Relaxed structures: amorphous La50Ti50

A learned potential made each cell by melting and quenching, and DFT then relaxed it at 0 K.

A cell of the glass, with its volume free (La50Ti50), relaxed in r2SCAN:
100
Lattice="13.8922 0 0 0 13.8922 0 0 0 13.8922" pbc="T T T"
La 11.151 5.553 0.015
La 0.63 4.53 0.064
La 9.289 9.671 0.137
Ti 4.26 10.386 0.343
La 4.071 2.267 0.613
La 1.386 0.449 0.658
La 8.294 3.048 0.939
La 4.593 7.141 0.851
La 12.503 9.025 0.851
La 8.205 6.754 1.008
La 11.635 2.205 1.648
Ti 1.574 11.113 1.587
Ti 6.462 9.261 1.785
Ti 3.92 12.685 1.953
La 9.508 12.599 2.091
La 6.419 0.601 2.194
La 1.135 7.594 2.473
La 2.99 4.634 2.591
Ti 3.567 10.17 2.949
Ti 12.433 5.37 2.979
Ti 6.349 11.466 3.034
La 13.024 13.038 3.015
Ti 10.607 7.589 3.137
La 6.157 4.047 3.285
Ti 9.891 4.573 3.324
La 0.703 2.513 3.493
Ti 8.704 9.868 3.5
Ti 3.482 1.227 3.617
Ti 11.699 10.176 3.637
Ti 2.115 12.521 4.128
La 4.802 7.437 4.202
Ti 0.832 10.192 4.281
La 8.08 6.739 4.411
La 9.617 1.178 4.577
Ti 12.932 7.876 4.587
Ti 4.682 12.921 4.624
Ti 11.776 3.275 4.768
Ti 8.196 12.154 4.956
Ti 0.242 5.507 5.051
Ti 6.468 9.862 5.285
Ti 11.279 5.913 5.39
Ti 3.669 10.408 5.409
Ti 1.78 8.01 5.536
Ti 10.242 9.035 5.605
Ti 10.913 11.953 5.582
Ti 12.838 0.846 5.833
La 6.244 1.425 5.769
La 3.067 4.258 5.778
Ti 1.785 0.919 5.936
Ti 13.85 12.305 6.051
Ti 5.8 4.703 6.272
Ti 12.774 9.907 6.377
Ti 13.885 3.151 6.524
La 8.842 4.273 6.714
Ti 6.214 12.196 6.792
Ti 3.28 12.634 6.988
Ti 1.643 10.321 7.109
Ti 8.255 10.481 7.14
Ti 10.87 1.934 7.326
Ti 9.109 13.085 7.433
La 7.089 7.33 7.509
La 13.671 7.238 7.728
La 3.813 7.067 7.87
Ti 4.491 10.266 7.937
Ti 10.732 10.793 7.982
Ti 11.879 13.234 7.957
La 3.759 1.864 8.232
Ti 1.079 13.509 8.273
La 11.959 4.593 8.537
La 10.389 7.771 8.453
Ti 13.198 1.607 8.709
Ti 13.69 11.189 8.744
La 7.867 1.536 8.984
La 1.416 4.198 9.213
La 5.833 4.637 9.418
Ti 2.597 11.532 9.562
La 5.554 12.902 9.722
La 1.822 8.522 9.8
La 6.927 9.672 9.813
Ti 10.801 0.984 9.866
Ti 12.935 13.266 10.476
La 9.579 11.85 10.597
La 9.499 3.854 10.855
La 2.311 0.711 11.107
La 12.213 9.684 11.074
Ti 4.842 7.545 11.214
La 13.025 6.336 11.338
La 8.89 7.234 11.253
Ti 4.358 10.324 11.433
La 5.786 1.768 11.891
La 12.966 2.365 11.937
La 3.121 4.963 11.905
La 1.087 11.485 12.393
La 9.524 0.876 12.644
La 6.396 4.991 12.743
Ti 3.831 12.801 12.874
La 2.051 8.327 13.002
Ti 6.409 8.881 12.952
La 6.647 12.179 13.331
La 12.023 12.562 13.474

A cell of the glass, with its volume free (La50Ti50), relaxed in r2SCAN:
100
Lattice="13.8851 0 0 0 13.8851 0 0 0 13.8851" pbc="T T T"
Ti 5.843 0.578 0.004
Ti 10.667 1.867 0.092
La 7.554 6.518 0.17
La 4.629 5.16 0.388
Ti 2.793 0.223 0.662
Ti 13.692 0.556 0.769
Ti 7.227 2.663 0.932
La 4.361 9.258 0.934
La 1.194 11.394 0.923
La 11.204 12.062 1.135
Ti 8.629 0.201 1.222
Ti 1.838 2.743 1.27
Ti 9.673 3.925 1.333
La 7.612 11.096 1.303
Ti 12.945 3.05 1.437
Ti 4.511 2.192 1.849
Ti 4.742 12.663 2.031
La 12.078 9.075 2.346
Ti 11.462 1.012 2.604
La 1.538 8.353 2.584
Ti 7.369 4.587 2.8
Ti 1.358 0.553 2.925
Ti 6.544 0.745 2.944
La 0.116 5.407 3.114
La 10.09 6.529 3.143
Ti 8.883 2.024 3.222
La 7.234 8.066 3.323
La 4.126 5.876 3.472
Ti 11.308 3.665 3.585
Ti 2.53 12.059 3.715
La 12.96 12.221 3.965
Ti 3.941 0.455 4.057
Ti 9.658 13.36 4.06
Ti 13.413 2.055 4.254
La 4.484 9.648 4.386
La 2.598 3.248 4.499
Ti 6.161 2.883 4.574
La 9.436 10.249 4.696
La 6.598 12.168 4.666
Ti 10.658 1.845 5.24
Ti 8.873 3.978 5.164
Ti 1.348 0.053 5.445
Ti 6.586 5.447 5.355
La 1.165 9.792 5.448
Ti 7.962 1.056 5.704
La 12.294 7.492 5.674
La 12.507 4.144 6.535
La 1.691 6.342 6.522
Ti 11.823 13.726 6.462
Ti 4.843 7.13 6.61
Ti 6.585 9.219 6.607
La 8.948 7.282 6.663
Ti 4.557 4.425 6.876
Ti 9.216 12.769 6.861
La 3.263 11.971 7.015
La 5.082 0.907 7.163
Ti 7.122 3.152 7.231
La 11.857 10.519 7.29
La 2.043 2.289 7.625
Ti 9.896 1.56 7.807
Ti 4.015 9.118 7.872
Ti 6.56 5.553 8.246
La 0.262 12.497 8.33
La 9.793 4.65 8.45
La 6.361 11.596 8.706
Ti 7.947 0.488 8.858
La 12.882 1.639 8.901
La 9.232 9.785 8.945
Ti 4.092 6.255 9.02
La 0.986 8.95 8.961
Ti 6.168 8.122 9.139
Ti 10.661 13.154 9.051
Ti 5.146 3.344 9.428
La 1.096 4.939 9.659
La 12.249 7.113 9.651
Ti 7.725 3.172 10.139
La 3.373 0.653 10.434
La 3.423 10.752 10.436
Ti 9.884 1.474 10.537
Ti 6.143 0.883 10.847
La 9.077 7.063 10.903
Ti 6.171 5.606 10.976
La 11.892 10.324 11.256
La 11.388 3.881 11.39
Ti 3.542 4.375 11.417
La 3.196 7.389 11.574
La 8.479 12.333 11.722
La 0.958 12.784 11.884
La 6.497 9.003 11.96
La 0.343 2.397 12.239
La 11.732 13.627 12.188
Ti 6.016 3.208 12.252
Ti 8.203 1.497 12.601
Ti 8.553 4.17 12.596
La 0.401 8.853 12.902
La 4.937 12.028 12.914
Ti 3.649 2.24 13.124
La 1.215 5.436 13.433
La 10.179 9.081 13.62
La 11.796 5.923 13.784

A cell of the glass, with its volume free (La50Ti50), relaxed in r2SCAN:
100
Lattice="13.952 0 0 0 13.952 0 0 0 13.952" pbc="T T T"
La 4.203 1.064 0.1
La 2.426 6.093 0.368
Ti 9.396 9.544 0.389
La 12.661 1.001 0.491
La 0.989 8.925 0.482
La 7.684 1.662 1.094
La 12.514 11.613 1.103
La 1.964 12.446 1.056
La 13.072 4.868 1.374
La 9.463 5.233 1.575
La 11.884 8.065 1.687
La 4.718 8.159 1.828
La 5.425 4.378 1.924
La 5.864 11.837 1.999
La 9.457 12.631 2.118
La 7.794 8.008 2.291
La 1.731 2.419 2.631
La 11.332 2.494 3.159
La 1.417 6.241 3.646
La 5.246 1.364 3.91
La 3.313 10.427 3.943
La 10.156 9.8 4.188
La 13.116 13.001 4.246
La 13.773 9.528 4.434
La 11.256 6.243 4.598
La 8.755 1.442 4.779
La 4.573 6.021 4.846
La 7.723 4.787 4.986
La 2.239 13.756 4.963
La 6.799 9.05 5.302
La 7.046 12.337 5.335
La 13.569 3.454 5.488
Ti 2.27 8.093 5.894
La 2.833 3.255 6.141
Ti 11.78 1.001 6.231
La 10.225 12.179 6.266
Ti 10.574 3.507 6.412
Ti 1.989 10.724 6.597
Ti 4.428 12.147 6.883
La 5.766 1.323 7.161
Ti 4.199 9.361 7.218
La 9.699 7.035 7.346
Ti 0.446 1.058 7.436
La 12.638 9.5 7.411
Ti 0.134 12.448 7.366
La 13.734 6.401 7.494
La 6.492 6.679 7.653
Ti 9.711 1.157 7.831
Ti 2.931 6.253 7.789
Ti 2.633 13.689 8.065
Ti 6.31 10.747 8.403
Ti 12.228 2.278 8.463
Ti 7.771 13.205 8.53
La 9.341 10.169 8.581
La 4.677 4.068 8.745
Ti 1.798 8.614 8.651
Ti 11.799 13.503 8.73
La 8.065 3.603 8.912
Ti 3.16 11.157 9.077
La 11.248 5.036 9.291
La 1.125 3.74 9.462
Ti 4.284 8.044 9.571
Ti 5.167 12.938 9.577
Ti 0.578 11.081 9.844
Ti 0.466 13.75 9.898
Ti 7.044 8.589 10.084
Ti 11.82 10.987 10.279
Ti 10.431 1.576 10.437
Ti 10.948 8.075 10.354
Ti 13.517 8.814 10.402
Ti 9.693 13.03 10.541
Ti 5.999 6.207 10.602
Ti 2.481 6.527 10.637
La 3.158 1.254 10.723
Ti 8.705 6.519 10.672
Ti 7.332 11.803 10.803
La 7.057 1.138 11.1
Ti 5.076 10.192 11.139
Ti 13.149 1.914 11.198
Ti 2.195 9.257 11.446
Ti 2.638 12.161 11.602
Ti 12.134 13.368 11.621
Ti 9.02 9.573 11.763
La 13.453 6.377 12.021
La 4.35 4.295 12.183
Ti 4.392 7.732 12.36
Ti 0.106 11.242 12.44
Ti 0.862 0.093 12.545
La 10.925 3.851 12.565
Ti 11.691 9.396 12.618
Ti 5.314 12.411 12.597
La 7.653 4.424 12.745
Ti 7.266 7.574 12.826
Ti 9.812 0.466 12.923
Ti 10.061 7.165 12.921
Ti 10.226 11.759 12.9
La 1.17 3.274 13.189
Ti 6.74 10.196 13.432
Ti 7.745 12.821 13.422
Ti 3.925 10.268 13.574

A cell of the glass, with its volume free (La50Ti50), relaxed in r2SCAN:
100
Lattice="13.8983 0 0 0 13.8983 0 0 0 13.8983" pbc="T T T"
Ti 5.763 12.313 0.077
La 0.942 3.939 0.154
La 11.562 9.09 0.314
La 9.279 6.2 0.527
La 8.314 9.774 0.487
Ti 13.592 12.686 0.528
Ti 3.923 2.316 0.635
La 5.376 8.229 0.605
Ti 8.219 3.268 1.059
Ti 2.193 0.085 1.224
Ti 6.222 5.281 1.348
La 3.177 11.067 1.689
Ti 7.901 13.59 1.683
Ti 10.871 0.594 1.948
Ti 5.047 0.149 2.028
Ti 3.564 4.579 2.031
La 0.105 10.055 2.19
La 13.889 6.371 2.325
Ti 5.938 2.783 2.586
La 11.228 3.761 2.641
La 0.126 2.145 2.67
La 10.323 11.677 2.84
La 3.321 7.512 2.999
La 6.357 11.209 3.058
Ti 3.399 1.966 3.243
Ti 8.492 1.756 3.35
Ti 7.905 4.52 3.408
La 7.703 7.67 3.602
La 10.976 7.994 3.725
La 13.889 13.045 3.77
Ti 5.305 5.501 3.896
Ti 5.725 0.833 4.599
La 3.351 12.583 4.579
La 2.004 4.782 4.942
La 11.177 0.755 5.243
La 1.335 9.396 5.198
Ti 4.762 3.247 5.301
La 8.021 13.134 5.436
Ti 7.418 2.71 5.549
La 5.112 8.872 5.488
La 10.049 4.458 5.72
La 13.321 7.034 5.676
La 2.013 1.445 6.067
La 11.63 10.779 6.278
La 13.126 3.594 6.522
La 6.945 5.795 6.498
La 8.322 9.848 6.495
La 0.851 12.205 7.408
La 10.542 7.353 7.512
La 3.741 5.81 7.633
La 4.782 11.391 7.664
La 5.437 1.675 7.899
La 9.484 1.882 8.156
Ti 10.26 12.806 8.177
La 2.548 8.756 8.434
Ti 13.517 9.333 8.358
La 12.858 0.745 8.842
La 2.274 3.17 8.912
La 6.392 8.011 8.865
La 7.439 12.69 8.884
La 13.784 6.234 9.062
Ti 9.965 10.14 9.165
La 7.305 4.339 9.537
Ti 12.176 11.446 9.692
La 10.933 4.476 9.841
La 2.827 13.8 9.897
Ti 0.891 11.334 10.216
Ti 12.03 8.811 10.566
Ti 4.689 4.863 10.738
Ti 0.893 8.609 10.758
Ti 10.061 13.038 10.91
Ti 5.217 1.878 10.998
La 13.672 3.173 11.023
Ti 2.174 5.867 10.987
Ti 8.021 1.198 11.104
La 9.404 7.426 11.059
Ti 4.222 7.537 11.214
Ti 10.792 1.749 11.403
La 7.136 10.075 11.398
La 3.939 10.566 11.356
Ti 5.917 13.239 11.437
Ti 10.434 10.569 11.813
Ti 13.121 13.165 11.763
Ti 3.052 3.246 12.027
Ti 8.753 3.628 12.284
Ti 6.527 6.244 12.364
Ti 13.302 10.621 12.456
Ti 1.308 0.922 12.611
La 12.791 6.466 12.707
Ti 1.755 12.145 12.787
Ti 3.903 0.239 12.911
Ti 5.891 3.651 12.985
Ti 8.261 12.748 12.983
Ti 3.934 5.692 13.17
Ti 11.207 3.534 13.389
La 1.875 8.354 13.453
Ti 6.638 1.039 13.568
Ti 9.49 1.286 13.622
Ti 11.013 12.668 13.565
Ti 12.476 1.176 13.674

A cell of the glass, with its volume free (La50Ti50), relaxed in r2SCAN:
100
Lattice="13.9256 0 0 0 13.9256 0 0 0 13.9256" pbc="T T T"
La 7.915 3.918 0.205
La 4.378 5.121 0.319
Ti 2.58 13.315 0.331
Ti 13.68 13.07 0.351
La 11.748 7.178 0.496
Ti 5.064 8.263 1.007
La 6.261 12.172 1.03
La 1.751 7.518 1.224
Ti 1.262 11.003 1.237
La 7.954 7.605 1.484
La 4.564 1.671 1.581
La 1.191 2.202 1.734
La 13.464 5.212 2.385
Ti 3.646 12.012 2.537
La 9.711 12.488 2.484
La 11.96 1.081 2.583
Ti 1.002 13.259 2.708
La 8.591 1.735 2.771
La 10.105 5.115 2.835
Ti 12.907 11.449 2.804
La 6.305 4.755 2.996
Ti 13.717 8.99 2.978
Ti 3.327 9.398 2.994
La 10.292 9.173 3.346
La 2.633 4.658 3.686
Ti 4.455 7.205 3.685
La 6.54 9.845 3.736
Ti 1.516 10.996 4.103
La 6.178 0.029 4.36
Ti 3.031 0.081 4.369
Ti 1.731 7.743 4.599
Ti 13.246 13.156 4.983
La 12.389 7.084 5.104
Ti 11.002 11.699 5.238
La 8.019 6.587 5.312
Ti 4.103 11.761 5.292
Ti 10.288 0.421 5.392
La 12.129 3.504 5.433
Ti 13.043 10.241 5.362
La 4.866 2.836 5.495
La 1.067 1.859 5.576
Ti 8.41 12.061 5.608
Ti 3.907 9.011 5.688
La 8.532 3.488 6.183
Ti 1.51 9.779 6.539
Ti 1.545 12.682 6.605
La 4.682 6.057 6.867
Ti 7.947 0.406 6.976
La 1.361 5.683 7.084
Ti 3.983 13.907 7.104
La 9.983 9.514 7.237
Ti 12.597 0.727 7.284
La 6.521 9.075 7.314
Ti 6.1 12.262 7.276
Ti 12.871 11.84 7.619
Ti 10.248 12.956 7.82
Ti 10.261 1.749 7.864
Ti 3.581 11.068 7.892
La 10.713 5.897 8.242
La 2.379 2.424 8.418
La 13.48 8.159 8.406
Ti 2.868 8.511 8.543
La 5.965 2.275 8.593
Ti 8.058 11.445 8.824
La 7.51 6.205 8.861
Ti 1.194 10.86 9.014
Ti 0.576 13.744 8.995
La 13.142 3.273 9.44
Ti 8.599 0.081 9.72
Ti 3.065 13.003 9.825
Ti 11.485 0.431 9.903
Ti 5.575 10.747 9.889
Ti 5.79 13.486 9.913
La 2.795 5.756 10.167
Ti 5.183 8.028 10.256
La 9.418 3.101 10.401
La 10.689 9.016 10.547
Ti 7.649 9.163 10.566
Ti 10.012 11.95 10.561
La 12.962 11.856 10.817
Ti 3.217 10.29 10.855
La 5.717 4.373 11.21
La 12.781 6.249 11.316
Ti 7.404 11.886 11.452
La 3.572 1.6 11.741
La 9.311 6.083 11.879
La 0.777 8.749 11.988
La 0.313 1.108 12.056
Ti 1.714 12.012 12.219
Ti 4.533 12.485 12.205
Ti 5.709 9.644 12.455
La 7.155 0.875 12.591
Ti 6.437 7.086 12.63
Ti 3.773 7.821 12.611
La 1.389 4.485 12.849
La 10.442 13.922 13.093
La 11.637 3.348 13.492
La 8.805 10.07 13.583
La 12.08 10.415 13.784
Ti 3.565 10.553 13.907

A cell of the glass, with its volume free (La50Ti50), relaxed in r2SCAN:
100
Lattice="13.9127 0 0 0 13.9127 0 0 0 13.9127" pbc="T T T"
La 10.098 0.37 0.579
La 3.694 1.496 0.944
La 11.409 3.951 0.87
La 1.276 13.082 0.948
Ti 4.107 11.339 1.036
Ti 7.322 10.397 1.091
La 0.651 9.598 1.179
Ti 6.205 12.917 1.212
Ti 12.053 11.586 1.329
La 7.207 1.775 1.75
La 1.342 3.781 1.894
La 11.911 7.611 1.95
Ti 9.038 8.679 2.041
La 12.854 1.318 2.171
Ti 9.467 11.515 2.167
La 5.141 4.589 2.251
La 5.212 8.299 2.311
La 8.65 5.561 2.948
La 1.771 7 3.014
Ti 3.891 13.157 3.065
Ti 2.839 10.678 3.291
Ti 5.616 11.176 3.367
Ti 13.906 11.864 3.379
Ti 11.385 12.975 3.647
Ti 11.539 10.33 3.747
Ti 7.878 13.023 3.764
La 10.022 2.238 4.036
Ti 8.055 10.148 4.214
La 1.336 0.654 4.468
La 12.903 4.204 4.525
Ti 0.608 9.657 4.501
Ti 9.966 8.27 4.629
La 5.552 1.197 4.703
Ti 7.373 7.534 4.942
La 4.52 6.357 4.991
La 2.802 3.493 5.348
Ti 9.877 11.77 5.461
La 12.805 7.807 5.597
Ti 4.638 12.134 5.576
Ti 3.048 9.252 5.651
Ti 1.796 11.737 5.706
Ti 5.708 9.579 5.858
Ti 12.824 11.398 6.039
La 6.959 4.368 6.133
La 8.422 0.754 6.284
Ti 7.356 11.821 6.296
La 12.7 0.569 6.38
La 9.675 5.862 6.52
Ti 8.172 9.238 6.864
La 1.925 6.667 6.957
Ti 3.343 13.904 7.073
Ti 10.87 9.871 7.264
Ti 0.85 9.846 7.431
Ti 6.033 7.414 7.5
La 13.463 4.483 7.682
La 10.22 2.881 7.972
Ti 3.408 11.288 7.956
Ti 10.74 12.557 8.117
Ti 5.744 12.994 8.061
La 1.531 2.015 8.271
Ti 0.934 12.551 8.342
Ti 3.633 8.721 8.419
La 5.695 1.966 8.492
Ti 6.058 10.09 8.608
Ti 8.46 11.373 8.785
La 4.022 4.799 8.932
Ti 12.766 10.916 9.118
Ti 8.282 0.173 9.16
La 8.856 7.471 9.217
La 12.53 7.579 9.217
Ti 3.634 13.448 9.784
La 12.494 0.764 9.89
Ti 1.543 10.079 9.863
La 7.825 4.501 10.034
Ti 10.449 9.901 10.045
La 1.758 6.931 10.588
Ti 4.142 10.696 10.632
Ti 6.517 12.346 10.592
Ti 0.917 4.124 10.685
La 5.457 7.575 10.739
Ti 9.556 12.469 10.86
La 11.736 4.511 11.154
La 2.459 2.031 11.442
Ti 8.032 10.168 11.36
La 9.579 1.683 11.697
La 1.549 12.33 11.753
La 6.121 1.345 11.931
La 12.916 9.172 12.2
La 12.044 12.137 12.275
La 10.047 7.244 12.552
Ti 4.485 12.927 12.637
La 3.758 4.942 12.809
Ti 5.84 10.707 12.834
La 13.599 1.963 12.99
Ti 7.941 12.432 13.09
La 3.137 8.969 13.209
La 0.22 5.955 13.341
La 7.778 4.36 13.42
La 7.038 7.491 13.472
Ti 9.795 10.289 13.633
